Relaxed surfaces of AgZnSe2O8 (C2/m)

Miller indices refer to the conventional cell with roughly a = 8.4 Å, b = 5.7 Å, c = 7.1 Å, beta = 92.7°. A slab's termination, or an adsorbate's site, needn't be the most stable one. Unless it was free, the lattice is the bulk crystal's, which may come from another functional.

A (11-1) slab (6 Ag, 48 O, 12 Se and 6 Zn atoms), relaxed in r2SCAN:
72
Lattice="8.4006 0 0 -1.9392 9.7689 0 0 0 26.0446" pbc="T T F"
O 6.74 5.221 7.382
O 7.717 0.936 7.472
O 4.202 7.164 8.002
O 4.911 2.275 8.05
O 1.763 0.052 8.212
Zn 5.4 4.096 8.242
O 0.883 4.812 8.26
Se 0.251 0.557 8.708
Se -0.615 5.319 8.67
O 2.807 9.561 9.045
O 3.808 4.772 9.135
Ag 1.032 8.341 9.127
Ag 2.119 3.372 9.348
O -0.624 6.86 9.279
Se 4.736 1.38 9.442
Se 3.765 6.491 9.381
O 0.499 1.995 9.628
O 6.981 4.281 9.719
O 6.015 9.242 9.73
O 2.224 6.751 9.922
O 3.293 1.782 10.155
O 5.903 1.716 10.548
O 4.778 6.731 10.671
Zn 7.61 2.828 11.041
Zn 6.511 7.847 11.016
O -0.09 8.905 11.367
O 0.826 4.085 11.554
O 7.122 6.204 12.026
O -0.25 1.292 12.192
O 2.411 8.567 12.232
O 3.338 3.689 12.283
O 6.402 3.658 12.59
O 5.475 8.547 12.746
Se 0.873 8.954 12.704
Se 1.835 4.075 12.858
Ag 4.659 2.213 13.019
Ag 3.701 7.089 13.021
Se 6.524 5.227 13.183
Se 7.487 0.349 13.337
O 2.886 0.756 13.295
O 1.959 5.644 13.452
O 5.95 0.737 13.808
O 5.021 5.612 13.758
O 0.21 8.01 13.848
O 1.236 3.099 14.016
O -0.868 5.218 14.488
O 0.049 0.399 14.674
Zn 1.848 1.456 15.024
Zn 0.749 6.475 15.001
O 3.579 2.573 15.37
O 2.454 7.587 15.493
O 5.064 7.521 15.884
O 6.133 2.553 16.118
O 2.343 0.062 16.312
O 1.377 5.022 16.323
O -0.542 7.309 16.413
Se 3.622 7.923 16.599
Se 4.593 2.812 16.66
Ag 6.238 5.931 16.693
O 0.581 2.444 16.763
Ag 7.326 0.963 16.913
O 4.55 4.531 16.906
O 3.613 9.512 16.996
Se -0.295 8.746 17.334
Se 0.572 3.984 17.372
O 7.475 4.492 17.782
Zn 2.957 5.208 17.798
O -1.806 9.251 17.829
O 4.157 2.138 18.038
O 3.448 7.029 17.991
O 0.639 8.367 18.571
O 1.617 4.083 18.659

A (111) slab (6 Ag, 48 O, 12 Se and 6 Zn atoms), relaxed in r2SCAN with the first 30 atoms held:
72
Lattice="8.6687 0 0 2.4072 9.6642 0 0 0 25.8066" pbc="T T F"
O 9.034 2.577 10.946
O 10.238 7.409 10.946
Ag 6.88 3.655 11.002
Ag 8.083 8.487 11.002
O 4.725 4.733 11.059
O 5.929 9.565 11.059
O 6.136 2.073 12.173
O 2.298 4.444 12.167
O 7.339 6.905 12.173
O 3.502 9.276 12.167
Se 2.631 0.068 12.451
Se 3.834 4.9 12.451
O 2.656 1.668 12.897
Zn 1.049 3.067 12.903
O 8.11 4.465 12.91
O 3.86 6.5 12.897
Zn 2.253 7.899 12.903
O 9.314 9.297 12.91
Se 6.933 1.233 13.356
Se 8.136 6.065 13.356
O 8.469 1.689 13.64
O 4.631 4.06 13.633
O 9.672 6.521 13.64
O 5.835 8.892 13.633
O 6.042 1.4 14.748
O 7.245 6.232 14.748
Ag 3.887 2.478 14.804
Ag 5.091 7.31 14.804
O 1.732 3.556 14.861
O 2.936 8.388 14.861
O 6.297 0.974 7.187
O 7.745 6.089 7.223
Ag 8.196 0.471 8.051
O 3.859 0.568 8.193
O 8.802 2.62 8.243
O 5.304 5.492 8.225
O 10.327 8.006 8.283
Se 5.338 1.193 8.519
Se 6.842 6.015 8.537
O 5.299 2.786 8.942
O 2.343 5.566 9.122
Zn 3.984 4.407 9.2
O 1.264 0.609 9.331
O 6.731 7.54 9.265
Zn 5.264 8.915 9.293
Se 1.146 2.299 9.508
O 2.647 2.894 9.48
Se 2.382 7.162 9.506
O 7.625 5.05 9.67
O 3.957 7.558 9.726
O 6.187 0.432 9.753
O 3.376 0.869 16.054
O 8.013 3.407 16.081
O 4.345 5.915 16.137
Se 9.588 3.804 16.301
O 9.324 8.071 16.327
Se 10.825 8.666 16.298
O 8.299 0.692 16.476
Zn 6.706 2.051 16.513
O 5.239 3.426 16.541
Zn 7.986 6.558 16.607
O 9.628 5.399 16.685
O 6.671 8.179 16.864
Se 4.225 0.108 17.287
Se 5.129 4.95 17.27
O 1.644 2.959 17.523
O 5.704 0.732 17.613
O 6.666 5.473 17.582
O 3.168 8.345 17.564
Ag 1.367 0.83 17.755
O 3.266 0.327 18.62
O 4.225 4.877 18.584

A (110) slab (4 Ag, 32 O, 8 Se and 4 Zn atoms), relaxed in r2SCAN:
48
Lattice="4.9798 0 0 -0.2298 6.9287 0 0 0 34.805" pbc="T T F"
O 3 1.551 7.219
Se 2.583 1.486 8.753
O 1.819 0.036 9.105
O 1.647 2.76 9.239
O 4.006 1.503 9.723
Ag -0.038 6.66 10.383
Zn 0.198 2.989 10.55
O 1.024 4.809 11.224
O 3.435 3.642 11.294
O 3.188 6.354 11.582
O 0.927 1.711 11.936
Se 2.565 4.872 11.914
O 2.371 4.74 13.549
Se 0.615 1.704 13.552
O 4.905 0.254 13.921
O 4.719 3.014 13.95
O 2.113 1.747 14.316
Zn 3.075 3.46 15.055
Ag 2.949 6.893 15.116
O 4.006 5.118 15.946
O 1.401 3.857 16.144
O 1.22 6.604 16.305
O 3.815 2.145 16.545
Se 0.553 5.14 16.668
Se 3.581 2.093 18.172
O 0.319 5.088 18.295
O 2.914 0.628 18.535
O 2.733 3.376 18.696
O 0.128 2.115 18.894
Ag 1.185 0.34 19.724
Zn 1.059 3.773 19.785
O 2.022 5.485 20.524
O 4.439 0.05 20.919
O 4.395 4.219 20.89
O 1.763 2.493 21.291
Se 3.52 5.529 21.288
Se 1.569 2.36 22.926
O 3.207 5.521 22.904
O 0.946 0.879 23.258
O 0.699 3.591 23.546
O 3.11 2.423 23.616
Zn 3.936 4.244 24.29
Ag 4.172 0.572 24.457
O 0.128 5.729 25.117
O 2.488 4.473 25.601
O 2.544 0.268 25.735
Se 1.552 5.747 26.087
O 1.134 5.682 27.621

A (112) slab (4 Ag, 32 O, 8 Se and 4 Zn atoms), relaxed in r2SCAN:
48
Lattice="4.9798 0 0 -1.0191 11.668 0 0 0 26.1124" pbc="T T F"
O 3.322 9.231 7.215
O 0.483 7.802 8.154
O 4.616 1.964 8.376
Se 3.928 8.362 8.421
O 0.555 4.5 8.472
O 3.116 7.018 8.943
Zn 1.291 6.259 9.014
Ag 3.855 11.605 9.069
Se 4.686 3.348 9.298
O 3.169 3.899 9.621
O 4.088 9.504 9.693
O 1.952 0.39 9.809
O 0.418 2.907 10.735
O 1.118 5.963 10.982
O 2.945 11.338 11.305
Se 2.363 0.085 11.386
O 2.101 8.407 11.391
Ag 2.104 3.75 11.624
Zn 3.773 9.522 11.791
Se 1.225 7.22 12.073
O 0.502 10.557 12.092
O 2.306 1.457 12.308
O -0.326 7.727 12.387
O 3.773 4.55 12.662
O 1.842 6.58 13.463
O 0.961 3.402 13.737
O 3.312 9.673 13.816
O 0.133 0.573 14.033
Se 4.39 3.909 14.052
Zn 1.843 1.607 14.333
Ag 3.511 7.38 14.501
O 3.514 2.723 14.734
Se 3.252 11.045 14.739
O 1.651 11.459 14.818
O 4.498 5.166 15.143
O 0.218 8.222 15.39
O 3.663 10.741 16.316
O 1.528 1.627 16.431
O 2.447 7.232 16.505
Se 0.929 7.782 16.828
Zn 4.325 4.871 17.111
Ag 0.741 11.194 17.056
O 2.501 4.112 17.182
Se 1.688 2.767 17.704
O 0.08 6.63 17.653
O 0.998 9.167 17.749
O 0.154 3.328 17.972
O 2.294 1.897 18.909

A (112) slab (4 Ag, 32 O, 8 Se and 4 Zn atoms), relaxed in r2SCAN with the first 22 atoms held:
48
Lattice="4.9798 0 0 -1.0191 11.668 0 0 0 24.6163" pbc="T T F"
O 1.11 1.72 10.225
O 2.648 7.108 10.325
O 1.978 4.241 10.528
Se 1.089 7.596 10.629
Zn 3.616 5.312 10.938
Ag 0.617 11.146 10.938
Se 1.163 3.029 11.246
O 0.275 6.383 11.347
O 4.584 3.516 11.55
O 1.142 8.905 11.65
O 3.351 0.181 11.934
O 1.786 2.491 12.682
O 2.976 5.435 12.966
O -0.467 10.824 13.066
O 3.843 7.957 13.269
Se 2.954 11.311 13.37
Ag 3.501 3.194 13.679
Zn 0.502 9.028 13.679
Se 3.029 6.744 13.987
O 2.14 10.099 14.088
O 1.47 7.232 14.291
O 4.026 0.952 14.392
O 3.26 4.893 6.381
O 0.412 3.515 7.431
Se 3.85 4.081 7.635
O 3.254 9.422 7.599
O 0.229 0.28 7.736
Zn 1.227 1.92 8.229
O 3.026 2.757 8.19
Ag 3.612 7.377 8.22
Se 3.293 10.807 8.528
O 1.776 11.363 8.81
O 3.99 5.289 8.854
O 0.547 8.046 9.14
O 3.938 10.36 9.999
O 0.18 3.982 14.617
O 3.57 6.295 15.476
O 2.341 2.977 15.805
O 0.129 9.051 15.764
Se 0.824 3.535 16.088
Zn 3.915 0.751 16.388
Ag 0.506 6.963 16.397
O 1.096 11.581 16.429
O -0.072 2.395 16.88
O 0.864 4.92 17.016
Se 0.271 10.258 16.984
O 3.709 10.825 17.188
O 0.86 9.444 18.236

A (11-1) slab (10 Ag, 80 O, 20 Se and 10 Zn atoms), relaxed in r2SCAN with the first 46 atoms held:
120
Lattice="8.4006 0 0 -1.9392 9.7689 0 0 0 33.8077" pbc="T T F"
O 2.769 0.719 13.209
O 1.799 5.603 13.209
Se 7.488 0.376 13.341
Se 6.518 5.261 13.341
O 5.928 0.701 13.786
O 4.958 5.586 13.786
O 1.216 3.068 13.868
O 0.246 7.952 13.868
O 0.016 0.507 14.712
O -0.953 5.391 14.712
Zn 1.869 1.527 14.963
Zn 0.9 6.412 14.963
O 3.723 2.548 15.214
O 2.753 7.432 15.214
O 6.212 2.353 16.14
O 1.553 4.871 16.058
O 5.242 7.238 16.14
O 0.584 9.756 16.058
Se 4.651 2.678 16.585
Se 3.682 7.563 16.585
O 0.97 2.336 16.717
O 0 7.22 16.717
Ag 7.478 0.856 16.904
Ag 6.508 5.74 16.904
O 4.615 4.26 17.091
O 3.646 9.145 17.091
Se 0.934 3.918 17.222
Se -0.036 8.802 17.222
O 4.032 1.725 17.75
O -0.627 4.243 17.668
O 3.062 6.609 17.75
O -1.596 9.127 17.668
O 1.862 4.048 18.594
O 0.893 8.933 18.594
Zn 4.685 0.184 18.845
Zn 3.716 5.069 18.845
O 6.538 1.205 19.096
O 5.569 6.089 19.096
O 4.369 3.528 19.939
O 3.399 8.413 19.939
O 0.627 1.01 20.021
O -0.343 5.895 20.021
Se 7.467 1.335 20.467
Se 6.498 6.22 20.467
O 3.786 0.993 20.598
O 2.816 5.877 20.598
O 7.63 0.703 7.417
O 6.668 5.197 7.399
O 4.909 2.238 8.102
O 4.215 7.139 8.091
O 0.815 4.799 8.234
O -0.242 9.736 8.209
Zn 5.338 4.078 8.278
Se 0.168 0.451 8.683
Se -0.676 5.299 8.677
O 2.798 9.543 9.145
O 3.753 4.739 9.179
Ag 1 8.312 9.15
Ag 2.03 3.312 9.259
O -0.674 6.829 9.301
Se 3.727 6.453 9.446
Se 4.663 1.369 9.498
O 0.358 1.956 9.497
O 6.919 4.269 9.739
O 5.966 9.195 9.787
O 2.18 6.722 9.953
O 3.165 1.727 10.104
O 5.753 1.793 10.669
O 4.719 6.694 10.765
Zn 7.558 2.828 11.045
Zn 6.495 7.803 11.079
O 0.855 3.953 11.366
O -0.098 8.787 11.356
O 7.121 6.199 12.15
O 8.127 1.299 12.168
O 3.366 3.68 12.218
O 2.408 8.57 12.231
Se 1.82 4.027 12.704
Se 0.853 8.904 12.698
O 6.529 3.677 12.799
O 5.561 8.561 12.825
Ag 4.662 2.198 12.99
Ag 3.687 7.072 12.988
Ag 0.923 4.398 20.817
Ag -0.041 9.294 20.819
O 7.457 2.919 21.009
O 6.486 7.804 20.982
Se 3.765 2.569 21.103
Se 2.793 7.461 21.11
O 2.219 2.916 21.589
O 5.858 5.297 21.64
O 1.238 7.795 21.577
O 6.864 0.398 21.658
O 4.73 2.643 22.441
O 3.744 7.578 22.452
Zn 5.552 8.562 22.728
Zn 6.428 3.767 22.763
O -1.073 9.672 23.042
O -0.167 4.802 23.138
O 2.421 4.869 23.704
O 1.466 9.643 23.854
O 6.081 7.17 24.019
O 7.067 2.327 24.069
O 5.229 4.639 24.311
Se 0.923 5.227 24.309
Se 1.858 0.143 24.361
Ag 3.556 3.284 24.549
O 4.321 9.535 24.506
O 1.833 1.857 24.629
O 0.849 6.822 24.661
Ag 2.647 8.052 24.657
Se 6.262 1.297 25.131
Se 5.418 6.145 25.124
Zn 0.247 2.518 25.53
O 4.771 1.797 25.574
O 3.889 6.629 25.598
O 0.676 4.358 25.705
O -0.569 9.226 25.716
O 7.318 1.398 26.409
O 6.357 5.895 26.39
